Relaxed structures: Y on InAs(110)

The contact is strained to fit the semiconductor's face, in one or more orientations, and the learned potential PET-MAD chose the terminations. DFT then relaxed each cell, with the semiconductor's middle held.

A periodic cell with two interfaces (As59In53Y43), relaxed in r2SCAN:
155
Lattice="8.6379 6.1079 0 -8.6379 6.1079 0 0.8275 2.1137 41.2966" pbc="T T T"
In -4.319 6.108 1.08
In 0 6.108 1.08
In 4.319 6.108 1.08
As -6.478 7.635 1.08
As -2.16 7.635 1.08
As 2.159 7.635 1.08
As 6.478 7.635 1.08
In 0 12.216 1.08
In -2.159 3.054 3.239
In 2.159 3.054 3.239
As -4.319 4.581 3.239
As 0 4.581 3.239
As 4.319 4.581 3.239
In -2.159 9.162 3.239
In 2.16 9.162 3.239
As 0 10.689 3.239
In -4.319 6.108 5.399
In 0 6.108 5.399
In 4.319 6.108 5.399
As -6.478 7.635 5.399
As -2.16 7.635 5.399
As 2.16 7.635 5.399
As 6.478 7.635 5.399
In 0 12.216 5.399
In 2.311 9.283 7.421
In -2.282 3.072 7.518
In -2.23 9.192 7.535
As 0.033 10.618 7.499
In 2.21 3.017 7.584
As 4.288 4.623 7.551
As -0.017 4.526 7.671
As -4.284 4.772 7.701
In 0.001 6.648 9.342
As 6.532 7.467 9.636
As 2.324 7.833 9.559
In 0.231 12.124 9.62
As -2.324 7.783 9.702
In 4.143 5.917 9.863
As -6.561 7.913 9.968
In -4.288 5.899 10.291
Y -0.268 3.371 10.618
As -0.154 5.964 11.952
As 0.338 10.777 12.105
Y 6.627 6.292 12.179
In 4.109 4.304 12.325
Y 1.891 8.194 12.301
Y -1.673 8.648 12.339
In 5.162 9.196 12.266
Y -6.395 6.967 12.705
In -0.603 2.485 13.696
In 1.516 4.732 13.796
Y -2.077 5.324 14
In 4.19 6.822 14.04
As -3.743 7.727 13.996
As 0.057 7.981 14.486
In 3.541 9.722 14.658
Y 0.465 10.733 15.253
Y 4.021 4.071 15.685
In 0.943 1.566 15.925
Y -4.964 6.421 16.061
Y 6.147 7.865 16.122
Y 2.038 7.171 16.281
Y -1.787 7.891 16.448
Y 0.18 4.333 16.817
As -1.909 10.86 16.919
As -2.508 4.963 17.033
Y 3.616 9.737 17.747
As -4.138 8.364 17.785
As 1.682 11.687 18.015
As 2.503 5.147 18.486
Y 7.799 6.592 18.774
Y 0.199 9.354 18.905
Y 2.071 2.318 19
Y -3.336 10.367 19.547
Y -2.106 3.345 19.597
Y -3.224 6.535 19.594
Y 3.532 7.47 19.854
Y 0.135 6.051 20.156
Y 2.421 10.995 20.809
As -0.589 11.239 21.209
Y 2.644 4.78 21.722
Y 0.162 2.161 21.94
Y -1.415 8.632 22.115
Y 5.821 6.658 22.339
Y -4.926 7.465 22.411
Y -2.705 4.409 22.915
Y 2.474 8.092 23.214
As 3.232 10.823 23.57
In -3.726 10.185 23.678
Y 0.604 11.61 23.958
In 2.046 2.984 24.278
As -0.027 8.719 24.472
As 7.246 7.729 24.556
Y 0.207 5.792 24.735
Y -2.651 8.062 25.564
As -2.356 5.206 25.8
Y -5.158 5.891 26.133
Y 3.245 5.17 26.191
Y -1.723 11.32 26.32
Y 5.122 8.647 26.372
Y 0.447 2.516 26.808
Y 1.191 8.809 26.934
As 0.878 11.855 27.053
As -5.106 8.608 27.273
As 0.964 5.845 27.62
As -1.482 8.837 27.94
As 5.066 6.266 27.99
Y -1.743 6.016 28.575
In 3.693 10.19 28.77
Y -6.073 7.009 29.37
In 6.096 8.616 29.487
Y -3.524 9.829 29.529
Y 2.888 7.16 29.63
In 0.281 2.9 29.95
In 0.301 9.256 29.986
As -3.544 7.13 31.073
In 2.436 4.475 31.231
As 5.288 6.766 31.352
In -1.303 4.973 31.537
As 0.73 6.749 31.518
In -1.171 11.196 31.54
In 3.196 11.086 31.562
As 0.895 12.831 31.664
In -3.494 8.183 33.613
As 3.015 3.67 33.724
In 5.191 8.097 33.666
In 0.809 8.215 33.731
In 0.877 2.153 33.802
As -1.353 3.621 33.787
As 3.048 9.687 33.767
As -1.348 9.755 33.777
In -1.332 5.168 35.898
In 2.987 5.168 35.898
As -3.492 6.695 35.898
As 0.827 6.695 35.898
As 5.146 6.695 35.898
In -1.332 11.276 35.898
In 2.987 11.276 35.898
As 0.827 12.803 35.898
In 0.828 2.114 38.057
As -1.332 3.641 38.057
As 2.987 3.641 38.057
In -3.492 8.222 38.057
In 0.827 8.222 38.057
In 5.146 8.222 38.057
As -1.332 9.749 38.057
As 2.987 9.749 38.057
In -1.332 5.168 40.217
In 2.987 5.168 40.217
As -3.492 6.695 40.217
As 0.827 6.695 40.217
As 5.146 6.695 40.217
In -1.332 11.276 40.217
In 2.987 11.276 40.217
As 0.827 12.803 40.217
